Relaxed structures from a DFT study of these cases:
- bis(ethylbenzene)molybdenum adsorbed on a full inhibitor layer of ethanol (bound by EtOH → C2H5O* + ½ H2; 6.7 per nm²) on bare TiN(100)
- the reaction [C2H5O]* + Mo(PhEt)2 → [C2H5O]Mo(PhEt)* + PhEt (Mo(PhEt)2 = bis(ethylbenzene)molybdenum) at a full inhibitor layer of ethanol (bound by EtOH → C2H5O* + ½ H2; 6.7 per nm²) on bare TiN(100)
- the reaction Mo(PhEt)2 → Mo(PhEt)* + PhEt* (Mo(PhEt)2 = bis(ethylbenzene)molybdenum) at a full inhibitor layer of ethanol (bound by EtOH → C2H5O* + ½ H2; 6.7 per nm²) on bare TiN(100)
- the reaction Mo(PhEt)2 → C16H19Mo* + H* (by C-H scission, on the surface's metal atoms; Mo(PhEt)2 = bis(ethylbenzene)molybdenum) at a full inhibitor layer of ethanol (bound by EtOH → C2H5O* + ½ H2; 6.7 per nm²) on bare TiN(100)
- bis(ethylbenzene)molybdenum adsorbed on a full inhibitor layer of ethanol (bound by EtOH → C2H5O* + ½ H2; 6.7 per nm²), less one molecule per cell, on bare TiN(100)
- the reaction [C2H5O]* + Mo(PhEt)2 → [C2H5O]Mo(PhEt)* + PhEt (Mo(PhEt)2 = bis(ethylbenzene)molybdenum) at a full inhibitor layer of ethanol (bound by EtOH → C2H5O* + ½ H2; 6.7 per nm²), less one molecule per cell, on bare TiN(100)
- the reaction Mo(PhEt)2 → Mo(PhEt)* + PhEt* (Mo(PhEt)2 = bis(ethylbenzene)molybdenum) at a full inhibitor layer of ethanol (bound by EtOH → C2H5O* + ½ H2; 6.7 per nm²), less one molecule per cell, on bare TiN(100)

They can include metastable forms and reference structures, such as a clean host or a free molecule. Learned potentials proposed many of the starting structures, and made any amorphous part.

A slab (C38H75MoN80O11Ti80, net moment 0.8 μB), relaxed in r2SCAN+rVV10 with the first 80 atoms held:
285
Lattice="13.3585 0 0 0 13.3585 0 0 0 30" pbc="T T F"
N 0 0 6
N 6.679 0 6
Ti 4.676 0.668 6
Ti 11.355 0.668 6
N 2.672 1.336 6
N 9.351 1.336 6
Ti 0.668 2.004 6
Ti 7.347 2.004 6
N 5.343 2.672 6
N 12.023 2.672 6
Ti 3.34 3.34 6
Ti 10.019 3.34 6
N 1.336 4.008 6
N 8.015 4.008 6
Ti 6.011 4.676 6
Ti 12.691 4.676 6
N 4.008 5.343 6
N 10.687 5.343 6
Ti 2.004 6.011 6
Ti 8.683 6.011 6
N 0 6.679 6
N 6.679 6.679 6
Ti 4.676 7.347 6
Ti 11.355 7.347 6
N 2.672 8.015 6
N 9.351 8.015 6
Ti 0.668 8.683 6
Ti 7.347 8.683 6
N 5.343 9.351 6
N 12.023 9.351 6
Ti 3.34 10.019 6
Ti 10.019 10.019 6
N 1.336 10.687 6
N 8.015 10.687 6
Ti 6.011 11.355 6
Ti 12.691 11.355 6
N 4.008 12.023 6
N 10.687 12.023 6
Ti 2.004 12.691 6
Ti 8.683 12.691 6
Ti 0 0 8.112
Ti 6.679 0 8.112
N 4.676 0.668 8.112
N 11.355 0.668 8.112
Ti 2.672 1.336 8.112
Ti 9.351 1.336 8.112
N 0.668 2.004 8.112
N 7.347 2.004 8.112
Ti 5.343 2.672 8.112
Ti 12.023 2.672 8.112
N 3.34 3.34 8.112
N 10.019 3.34 8.112
Ti 1.336 4.008 8.112
Ti 8.015 4.008 8.112
N 6.011 4.676 8.112
N 12.691 4.676 8.112
Ti 4.008 5.343 8.112
Ti 10.687 5.343 8.112
N 2.004 6.011 8.112
N 8.683 6.011 8.112
Ti 0 6.679 8.112
Ti 6.679 6.679 8.112
N 4.676 7.347 8.112
N 11.355 7.347 8.112
Ti 2.672 8.015 8.112
Ti 9.351 8.015 8.112
N 0.668 8.683 8.112
N 7.347 8.683 8.112
Ti 5.343 9.351 8.112
Ti 12.023 9.351 8.112
N 3.34 10.019 8.112
N 10.019 10.019 8.112
Ti 1.336 10.687 8.112
Ti 8.015 10.687 8.112
N 6.011 11.355 8.112
N 12.691 11.355 8.112
Ti 4.008 12.023 8.112
Ti 10.687 12.023 8.112
N 2.004 12.691 8.112
N 8.683 12.691 8.112
Ti 4.681 0.638 10.222
Ti 11.357 0.702 10.239
N 9.35 1.334 10.249
Ti 0.681 1.998 10.218
Ti 7.352 2 10.235
N 5.349 2.672 10.242
Ti 3.343 3.326 10.219
Ti 10.012 3.368 10.225
N 1.334 4.018 10.231
Ti 6.021 4.709 10.224
Ti 12.656 4.653 10.226
Ti 2.042 6.038 10.209
Ti 8.667 5.988 10.224
N 0.002 6.67 10.23
Ti 4.674 7.321 10.223
Ti 11.352 7.368 10.216
N 9.344 8.011 10.234
Ti 0.666 8.684 10.216
Ti 7.343 8.686 10.232
N 5.343 9.352 10.244
Ti 3.339 10.007 10.223
Ti 10.01 10.027 10.225
N 1.34 10.697 10.23
Ti 12.681 11.32 10.216
Ti 6.025 11.381 10.23
N 10.682 12.034 10.233
Ti 2.04 12.718 10.212
Ti 8.645 12.661 10.215
N 0.003 13.35 10.236
N 6.679 0.005 10.269
N 2.681 1.337 10.255
N 12.021 2.673 10.262
N 8.01 4.002 10.268
N 4.012 5.335 10.265
N 10.681 5.355 10.269
N 6.678 6.687 10.263
N 2.674 8.019 10.259
N 12.018 9.351 10.255
N 8.012 10.68 10.264
N 4.014 12.013 10.27
Ti 13.351 0.02 12.213
Ti 9.363 1.331 12.233
Ti 5.346 2.668 12.22
Ti 1.337 3.988 12.203
Ti 13.35 6.688 12.203
Ti 9.35 8.032 12.212
Ti 5.342 9.349 12.22
Ti 1.329 10.677 12.205
Ti 10.696 12.02 12.211
N 4.68 0.673 12.319
N 0.673 2.002 12.312
N 7.35 2 12.315
N 3.33 3.319 12.289
N 10.021 3.337 12.322
N 6.019 4.666 12.298
N 1.993 6.005 12.305
N 8.664 6.033 12.3
N 4.666 7.356 12.322
N 11.362 7.376 12.293
N 0.659 8.687 12.296
N 7.343 8.684 12.314
N 3.324 10.003 12.301
N 10.024 10.02 12.327
N 6.027 11.336 12.315
N 12.695 11.368 12.34
N 1.994 12.686 12.311
N 8.698 12.692 12.333
N 11.358 0.657 12.371
Ti 12.027 2.681 12.39
N 12.707 4.689 12.353
Ti 2.68 1.337 12.545
Ti 8.012 4.006 12.54
Ti 3.982 5.346 12.506
Ti 10.691 5.356 12.484
Ti 3.993 12.03 12.528
Ti 6.685 6.677 12.598
Ti 2.66 8.016 12.55
Ti 12.025 9.354 12.56
Ti 8.018 10.676 12.628
Ti 6.695 13.351 12.577
O 4.004 5.073 14.334
O 10.637 5.625 14.313
O 6.658 0.073 14.398
O 2.605 1.237 14.38
H 4.763 3.158 14.403
O 8.064 3.953 14.371
O 6.581 6.763 14.412
O 2.468 7.903 14.38
O 12.166 9.416 14.402
O 8.126 10.588 14.424
O 4.01 11.789 14.359
O 12.09 2.677 14.474
H 4.507 9.798 14.453
H 10.215 7.607 14.654
H 1.722 6.054 14.827
H 10.832 12.34 14.796
H 1.743 12.79 14.812
H 1.296 3.455 14.912
H 12.343 4.669 14.936
H 0.555 7.401 14.942
H 13.169 11.121 14.931
C 4.737 4.095 15.008
H 4.704 7.33 15.016
H 0.759 9.628 15.008
H 4.98 1.041 15.065
H 5.775 4.426 15.116
C 10.066 6.61 15.118
C 1.604 7.1 15.139
C 4.559 10.72 15.068
C 1.779 0.461 15.2
H 0.761 0.877 15.154
H 8.984 6.435 15.196
H 9.898 9.929 15.213
C 13.119 10.055 15.208
C 5.747 7.436 15.33
H 6.004 8.501 15.303
H 5.621 10.919 15.268
C 6.016 0.85 15.375
H 6.532 1.821 15.443
H 8.878 2.42 15.428
C 12.554 3.689 15.362
H 9.816 3.979 15.384
C 8.804 3.54 15.459
C 8.914 10.288 15.547
H 8.639 13.294 15.553
C 10.781 12.959 15.685
C 0.632 3.53 15.781
Mo 10.955 1.752 15.908
H 8.125 8.322 15.932
H 2.733 10.257 16.093
H 9.072 11.205 16.116
H 12.919 12.899 16.056
C 9.531 0.101 16.151
H 3.156 3.217 16.162
C 4.107 3.716 16.33
H 11.913 3.661 16.298
C 3.784 10.423 16.338
H 0.783 2.632 16.377
H 0.947 4.392 16.373
H 11.808 6.768 16.37
C 8.252 9.272 16.447
C 11.963 13.235 16.43
C 10.731 6.625 16.484
H 3.299 0.024 16.634
C 2.284 0.417 16.63
C 1.901 7.213 16.621
C 6.013 0.157 16.727
H 7.982 5.044 16.741
C 5.911 6.913 16.745
C 12.78 9.92 16.679
H 5.407 12.613 16.686
C 8.164 3.97 16.769
H 5.642 5.861 16.811
H 2.911 6.853 16.826
H 4.167 9.515 16.81
H 7.271 9.627 16.773
H 4.755 3.029 16.877
H 7.207 3.469 16.928
H 11.804 10.363 16.889
H 3.938 4.594 16.956
H 10.556 5.68 17.004
H 1.819 8.244 16.965
H 12.756 8.869 16.971
H 7.017 13.228 17.037
H 2.301 1.405 17.092
H 6.934 7.031 17.106
H 10.341 7.433 17.103
H 3.851 11.243 17.054
H 1.198 6.601 17.195
H 1.659 13.112 17.236
H 8.867 9.116 17.337
H 0.169 10.433 17.291
C 9.476 0.846 17.363
H 5.254 7.473 17.417
H 5.59 0.821 17.487
C 11.914 0.719 17.573
H 8.823 3.744 17.61
H 8.539 1.294 17.667
C 10.661 1.238 18.045
H 12.839 1.005 18.061
H 11.273 4.005 18.524
H 12.583 2.983 19.115
C 10.6 2.088 19.287
H 1.564 2.496 19.346
C 11.549 3.284 19.297
H 9.573 2.437 19.42
H 3.766 7.464 19.403
H 3.86 1.597 19.544
C 2.399 3.172 19.499
H 1.165 4.931 19.495
H 2.038 7.172 19.482
C 3.687 2.665 19.614
C 2.175 4.542 19.582
C 4.751 3.539 19.802
C 3.234 5.429 19.777
H 5.762 3.154 19.879
C 4.525 4.907 19.879
C 2.993 6.904 19.939
H 5.362 5.586 20.016
H 10.818 1.449 20.15
H 11.521 3.795 20.261
C 2.993 7.324 21.411
H 2.82 8.397 21.512
H 3.948 7.087 21.883
H 2.212 6.797 21.962

A slab (C30H65MoN80O11Ti80), relaxed in r2SCAN+rVV10 with the first 80 atoms held:
267
Lattice="13.3585 0 0 0 13.3585 0 0 0 30" pbc="T T F"
N 0 0 6
N 6.679 0 6
Ti 4.676 0.668 6
Ti 11.355 0.668 6
N 2.672 1.336 6
N 9.351 1.336 6
Ti 0.668 2.004 6
Ti 7.347 2.004 6
N 5.343 2.672 6
N 12.023 2.672 6
Ti 3.34 3.34 6
Ti 10.019 3.34 6
N 1.336 4.008 6
N 8.015 4.008 6
Ti 6.011 4.676 6
Ti 12.691 4.676 6
N 4.008 5.343 6
N 10.687 5.343 6
Ti 2.004 6.011 6
Ti 8.683 6.011 6
N 0 6.679 6
N 6.679 6.679 6
Ti 4.676 7.347 6
Ti 11.355 7.347 6
N 2.672 8.015 6
N 9.351 8.015 6
Ti 0.668 8.683 6
Ti 7.347 8.683 6
N 5.343 9.351 6
N 12.023 9.351 6
Ti 3.34 10.019 6
Ti 10.019 10.019 6
N 1.336 10.687 6
N 8.015 10.687 6
Ti 6.011 11.355 6
Ti 12.691 11.355 6
N 4.008 12.023 6
N 10.687 12.023 6
Ti 2.004 12.691 6
Ti 8.683 12.691 6
Ti 0 0 8.112
Ti 6.679 0 8.112
N 4.676 0.668 8.112
N 11.355 0.668 8.112
Ti 2.672 1.336 8.112
Ti 9.351 1.336 8.112
N 0.668 2.004 8.112
N 7.347 2.004 8.112
Ti 5.343 2.672 8.112
Ti 12.023 2.672 8.112
N 3.34 3.34 8.112
N 10.019 3.34 8.112
Ti 1.336 4.008 8.112
Ti 8.015 4.008 8.112
N 6.011 4.676 8.112
N 12.691 4.676 8.112
Ti 4.008 5.343 8.112
Ti 10.687 5.343 8.112
N 2.004 6.011 8.112
N 8.683 6.011 8.112
Ti 0 6.679 8.112
Ti 6.679 6.679 8.112
N 4.676 7.347 8.112
N 11.355 7.347 8.112
Ti 2.672 8.015 8.112
Ti 9.351 8.015 8.112
N 0.668 8.683 8.112
N 7.347 8.683 8.112
Ti 5.343 9.351 8.112
Ti 12.023 9.351 8.112
N 3.34 10.019 8.112
N 10.019 10.019 8.112
Ti 1.336 10.687 8.112
Ti 8.015 10.687 8.112
N 6.011 11.355 8.112
N 12.691 11.355 8.112
Ti 4.008 12.023 8.112
Ti 10.687 12.023 8.112
N 2.004 12.691 8.112
N 8.683 12.691 8.112
Ti 4.68 0.638 10.221
Ti 11.358 0.697 10.236
N 9.351 1.334 10.248
Ti 0.681 2.001 10.224
Ti 7.354 2.001 10.232
N 5.347 2.672 10.243
Ti 3.337 3.329 10.225
Ti 10.013 3.371 10.221
N 1.333 4.018 10.231
Ti 6.019 4.709 10.222
Ti 12.659 4.652 10.228
Ti 2.039 6.036 10.221
Ti 8.671 5.986 10.221
N 0.003 6.67 10.232
Ti 4.669 7.321 10.222
Ti 11.353 7.363 10.218
N 9.345 8.01 10.235
Ti 0.668 8.684 10.218
Ti 7.343 8.685 10.226
N 5.342 9.352 10.243
Ti 3.338 10.008 10.222
Ti 10.013 10.026 10.225
N 1.339 10.697 10.232
Ti 12.681 11.318 10.218
Ti 6.025 11.382 10.226
N 10.682 12.032 10.234
Ti 2.037 12.719 10.215
Ti 8.646 12.66 10.214
N 0.003 13.35 10.24
N 6.68 0.006 10.266
N 2.68 1.338 10.257
N 12.022 2.673 10.265
N 8.011 4.002 10.261
N 4.009 5.335 10.267
N 10.682 5.353 10.267
N 6.678 6.686 10.26
N 2.674 8.02 10.257
N 12.018 9.349 10.255
N 8.012 10.679 10.262
N 4.013 12.014 10.267
Ti 13.346 0.02 12.222
Ti 9.365 1.334 12.229
Ti 5.343 2.667 12.218
Ti 1.335 3.981 12.22
Ti 13.351 6.693 12.204
Ti 9.353 8.028 12.211
Ti 5.341 9.349 12.215
Ti 1.328 10.68 12.209
Ti 10.694 12.016 12.215
N 4.684 0.675 12.316
N 0.67 1.997 12.315
N 7.35 2.002 12.309
N 3.333 3.32 12.298
N 10.023 3.333 12.32
N 6.017 4.668 12.291
N 12.699 4.695 12.328
N 1.993 6.015 12.33
N 8.671 6.03 12.296
N 4.668 7.359 12.317
N 11.358 7.368 12.298
N 0.661 8.686 12.302
N 7.343 8.684 12.303
N 3.329 10.008 12.302
N 10.023 10.016 12.327
N 6.026 11.336 12.308
N 12.694 11.364 12.345
N 1.993 12.687 12.319
N 8.698 12.689 12.329
N 11.349 0.648 12.366
Ti 12.017 2.673 12.398
Ti 2.678 1.332 12.545
Ti 8.004 4.012 12.548
Ti 3.988 5.347 12.512
Ti 10.695 5.349 12.513
Ti 3.999 12.031 12.525
Ti 6.688 6.682 12.58
Ti 2.667 8.028 12.569
Ti 12.021 9.35 12.568
Ti 8.01 10.668 12.62
Ti 6.703 13.354 12.577
O 4.036 5.091 14.342
O 10.652 5.572 14.337
O 4.034 11.826 14.346
O 6.693 0.085 14.39
O 2.617 1.261 14.387
O 8.021 3.969 14.355
H 1.054 4.609 14.413
O 6.618 6.777 14.388
O 2.551 8.01 14.404
O 12.161 9.375 14.399
O 8.082 10.575 14.411
O 12.174 2.747 14.454
H 4.743 3.163 14.485
H 4.471 9.833 14.567
H 10.26 7.542 14.77
H 11.4 12.138 14.787
H 1.396 2.945 14.997
C 4.767 4.128 15.042
H 2.179 6.122 15.042
H 0.763 9.413 15.007
H 13.285 10.966 15.023
H 1.957 12.781 14.99
H 4.961 0.866 15.147
H 5.815 4.441 15.1
H 0.776 7.22 15.088
H 4.804 7.43 15.073
C 4.57 10.79 15.115
H 9.205 0.001 15.192
H 0.788 0.753 15.166
C 0.862 3.873 15.204
H 8.974 6.372 15.181
C 10.061 6.528 15.171
C 13.16 9.892 15.238
C 1.861 0.481 15.267
H 8.547 2.276 15.344
H 12.177 4.609 15.321
C 1.867 7.139 15.271
C 5.866 7.501 15.333
H 6.163 8.556 15.268
H 9.903 10.293 15.29
H 5.642 10.974 15.273
C 6.032 0.819 15.387
H 6.423 1.848 15.379
C 8.672 3.364 15.426
H 9.751 3.575 15.352
C 12.737 3.675 15.369
C 8.859 10.48 15.576
C 11.246 12.741 15.681
C 10.021 0.064 15.909
Mo 11.648 1.496 15.947
H 8.371 8.428 15.993
H 1.286 4.327 16.102
H 8.817 11.439 16.098
H 2.767 10.432 16.218
H 3.229 3.329 16.317
H 12.564 3.282 16.429
C 4.179 3.847 16.411
C 3.82 10.636 16.422
H 13.273 12.431 16.413
H 11.723 6.621 16.541
C 8.371 9.391 16.5
C 10.645 6.442 16.57
C 12.316 12.888 16.616
C 2.297 0.675 16.709
H 8.094 4.962 16.738
C 6.096 6.988 16.741
C 2.167 7.43 16.727
C 12.798 9.684 16.695
C 6.244 0.196 16.753
H 3.377 0.545 16.788
C 8.132 3.873 16.751
H 5.776 5.952 16.833
H 5.785 12.568 16.803
H 7.122 3.504 16.939
H 3.233 7.298 16.921
H 12.733 8.619 16.92
H 7.359 9.6 16.853
H 11.836 10.148 16.919
H 7.306 0.082 16.968
H 4.85 3.211 16.994
H 4.021 4.778 16.96
H 10.469 5.452 16.996
H 7.148 7.045 17.02
H 1.889 8.446 17.006
H 4.223 9.801 17
H 3.888 11.544 17.024
C 9.879 0.851 17.094
H 2.038 1.67 17.078
H 10.194 7.186 17.228
H 8.969 1.409 17.259
H 1.613 6.736 17.366
H 9.03 9.332 17.37
H 0.192 10.129 17.35
H 1.818 13.295 17.355
H 5.798 0.823 17.531
H 5.528 7.591 17.455
H 8.776 3.562 17.576
C 12.165 0.332 17.775
C 10.941 1.008 18.025
H 13.018 0.497 18.424
H 11.617 3.749 18.53
C 10.775 1.883 19.241
H 9.757 2.28 19.249
H 12.802 2.683 19.292
C 11.77 3.037 19.345
H 10.863 1.251 20.132
H 11.65 3.574 20.288

A slab (C30H65MoN80O11Ti80, net moment 0.9 μB), relaxed in r2SCAN+rVV10 with the first 80 atoms held:
267
Lattice="13.3585 0 0 0 13.3585 0 0 0 30" pbc="T T F"
N 0 0 6
N 6.679 0 6
Ti 4.676 0.668 6
Ti 11.355 0.668 6
N 2.672 1.336 6
N 9.351 1.336 6
Ti 0.668 2.004 6
Ti 7.347 2.004 6
N 5.343 2.672 6
N 12.023 2.672 6
Ti 3.34 3.34 6
Ti 10.019 3.34 6
N 1.336 4.008 6
N 8.015 4.008 6
Ti 6.011 4.676 6
Ti 12.691 4.676 6
N 4.008 5.343 6
N 10.687 5.343 6
Ti 2.004 6.011 6
Ti 8.683 6.011 6
N 0 6.679 6
N 6.679 6.679 6
Ti 4.676 7.347 6
Ti 11.355 7.347 6
N 2.672 8.015 6
N 9.351 8.015 6
Ti 0.668 8.683 6
Ti 7.347 8.683 6
N 5.343 9.351 6
N 12.023 9.351 6
Ti 3.34 10.019 6
Ti 10.019 10.019 6
N 1.336 10.687 6
N 8.015 10.687 6
Ti 6.011 11.355 6
Ti 12.691 11.355 6
N 4.008 12.023 6
N 10.687 12.023 6
Ti 2.004 12.691 6
Ti 8.683 12.691 6
Ti 0 0 8.112
Ti 6.679 0 8.112
N 4.676 0.668 8.112
N 11.355 0.668 8.112
Ti 2.672 1.336 8.112
Ti 9.351 1.336 8.112
N 0.668 2.004 8.112
N 7.347 2.004 8.112
Ti 5.343 2.672 8.112
Ti 12.023 2.672 8.112
N 3.34 3.34 8.112
N 10.019 3.34 8.112
Ti 1.336 4.008 8.112
Ti 8.015 4.008 8.112
N 6.011 4.676 8.112
N 12.691 4.676 8.112
Ti 4.008 5.343 8.112
Ti 10.687 5.343 8.112
N 2.004 6.011 8.112
N 8.683 6.011 8.112
Ti 0 6.679 8.112
Ti 6.679 6.679 8.112
N 4.676 7.347 8.112
N 11.355 7.347 8.112
Ti 2.672 8.015 8.112
Ti 9.351 8.015 8.112
N 0.668 8.683 8.112
N 7.347 8.683 8.112
Ti 5.343 9.351 8.112
Ti 12.023 9.351 8.112
N 3.34 10.019 8.112
N 10.019 10.019 8.112
Ti 1.336 10.687 8.112
Ti 8.015 10.687 8.112
N 6.011 11.355 8.112
N 12.691 11.355 8.112
Ti 4.008 12.023 8.112
Ti 10.687 12.023 8.112
N 2.004 12.691 8.112
N 8.683 12.691 8.112
Ti 4.68 0.638 10.221
Ti 11.359 0.697 10.239
N 9.351 1.334 10.245
Ti 0.684 2.001 10.222
Ti 7.352 2.001 10.23
N 5.347 2.672 10.243
Ti 3.337 3.331 10.225
Ti 10.011 3.372 10.22
N 1.333 4.019 10.229
Ti 6.02 4.709 10.223
Ti 12.66 4.654 10.23
Ti 2.039 6.036 10.221
Ti 8.671 5.986 10.221
N 0.003 6.671 10.231
Ti 4.669 7.321 10.222
Ti 11.352 7.363 10.218
N 9.345 8.01 10.235
Ti 0.667 8.684 10.219
Ti 7.343 8.684 10.225
N 5.342 9.352 10.243
Ti 3.337 10.008 10.223
Ti 10.013 10.026 10.225
N 1.339 10.697 10.232
Ti 12.682 11.319 10.217
Ti 6.024 11.382 10.225
N 10.682 12.032 10.234
Ti 2.036 12.718 10.215
Ti 8.645 12.659 10.213
N 0.003 13.35 10.239
N 6.679 0.005 10.266
N 2.681 1.338 10.258
N 12.021 2.673 10.256
N 8.01 4.003 10.262
N 4.01 5.335 10.268
N 10.683 5.354 10.267
N 6.678 6.686 10.261
N 2.673 8.02 10.258
N 12.018 9.349 10.257
N 8.012 10.679 10.263
N 4.013 12.014 10.267
Ti 13.348 0.02 12.219
Ti 9.363 1.336 12.223
Ti 5.343 2.667 12.218
Ti 1.336 3.982 12.219
Ti 13.349 6.691 12.204
Ti 9.353 8.028 12.211
Ti 5.34 9.348 12.215
Ti 1.329 10.681 12.209
Ti 10.694 12.019 12.213
N 4.683 0.675 12.319
N 0.67 1.998 12.314
N 7.351 2.002 12.307
N 3.334 3.321 12.299
N 10.023 3.333 12.321
N 6.017 4.667 12.293
N 12.698 4.69 12.337
N 1.993 6.015 12.33
N 8.672 6.029 12.299
N 4.668 7.359 12.317
N 11.357 7.368 12.3
N 0.66 8.687 12.303
N 7.342 8.682 12.302
N 3.33 10.008 12.304
N 10.023 10.018 12.328
N 6.025 11.336 12.308
N 12.694 11.366 12.347
N 1.992 12.688 12.322
N 8.699 12.69 12.329
N 11.35 0.655 12.379
Ti 12.022 2.678 12.356
Ti 2.676 1.332 12.539
Ti 8.007 4.009 12.546
Ti 3.988 5.349 12.511
Ti 10.694 5.349 12.512
Ti 4 12.032 12.524
Ti 6.689 6.68 12.577
Ti 2.665 8.027 12.567
Ti 12.021 9.353 12.566
Ti 8.008 10.667 12.612
Ti 6.705 13.353 12.573
O 4.033 5.097 14.344
O 10.656 5.565 14.342
O 4.03 11.834 14.349
O 6.711 0.087 14.392
O 2.607 1.274 14.39
O 8.025 3.953 14.357
H 1.002 4.622 14.403
O 6.623 6.775 14.387
O 2.553 8.01 14.405
O 12.155 9.384 14.402
O 8.068 10.569 14.407
O 12.163 2.671 14.481
H 4.718 3.163 14.493
H 4.458 9.841 14.586
H 10.279 7.536 14.78
H 11.412 12.102 14.91
H 1.391 2.962 14.971
C 4.756 4.13 15.045
H 2.182 6.121 15.043
H 0.762 9.412 15
H 13.287 10.965 15.042
H 1.953 12.791 14.994
H 4.957 0.825 15.144
H 5.807 4.432 15.1
H 0.782 7.222 15.099
H 4.814 7.446 15.067
C 4.572 10.802 15.122
H 0.782 0.759 15.171
C 0.835 3.875 15.188
H 8.978 6.378 15.177
C 10.067 6.523 15.175
C 13.159 9.888 15.241
H 9.246 0.015 15.308
C 1.858 0.492 15.269
H 6.382 1.865 15.339
H 12.127 4.557 15.298
C 1.874 7.14 15.274
C 5.877 7.511 15.325
H 6.181 8.564 15.254
H 9.891 10.338 15.296
H 5.646 10.982 15.263
C 6.031 0.822 15.374
H 8.54 2.259 15.355
C 8.668 3.349 15.431
H 9.748 3.558 15.365
C 12.715 3.641 15.361
C 8.84 10.502 15.573
C 11.271 12.711 15.799
C 10.06 0.063 16.025
Mo 11.71 1.469 16.013
H 8.399 8.441 15.999
H 1.252 4.331 16.088
H 8.769 11.461 16.091
H 3.205 3.371 16.328
H 2.783 10.475 16.26
H 12.56 3.275 16.437
C 4.169 3.864 16.418
C 3.842 10.67 16.444
C 8.379 9.406 16.504
H 13.305 12.41 16.506
C 10.639 6.426 16.579
H 11.719 6.588 16.558
C 2.3 0.688 16.71
C 8.115 3.867 16.749
H 8.068 4.954 16.719
C 6.103 7.005 16.737
C 2.186 7.432 16.728
C 12.803 9.657 16.697
C 12.351 12.867 16.723
C 6.279 0.242 16.753
H 3.382 0.565 16.778
H 5.775 5.972 16.834
H 5.893 12.583 16.817
H 7.107 3.49 16.934
H 3.252 7.294 16.913
H 12.745 8.587 16.905
H 7.363 9.593 16.857
H 11.838 10.11 16.931
H 7.346 0.207 16.976
H 4.826 3.209 16.996
H 4.038 4.797 16.969
H 10.444 5.437 17.003
H 7.156 7.055 17.015
H 1.917 8.451 17.004
H 4.246 9.837 17.023
H 3.931 11.584 17.034
H 2.041 1.682 17.081
C 9.941 0.888 17.189
H 10.194 7.175 17.236
H 9.049 1.48 17.332
H 1.633 6.744 17.374
H 5.539 7.615 17.448
H 9.041 9.363 17.373
H 0.197 10.094 17.358
H 1.835 13.305 17.362
H 5.786 0.847 17.519
H 8.754 3.577 17.586
C 12.225 0.341 17.867
C 11.02 1.059 18.103
H 13.087 0.506 18.501
H 11.802 3.795 18.541
C 10.885 1.979 19.29
H 9.884 2.419 19.278
H 12.943 2.699 19.327
C 11.926 3.093 19.369
H 10.938 1.371 20.2
H 11.826 3.654 20.3
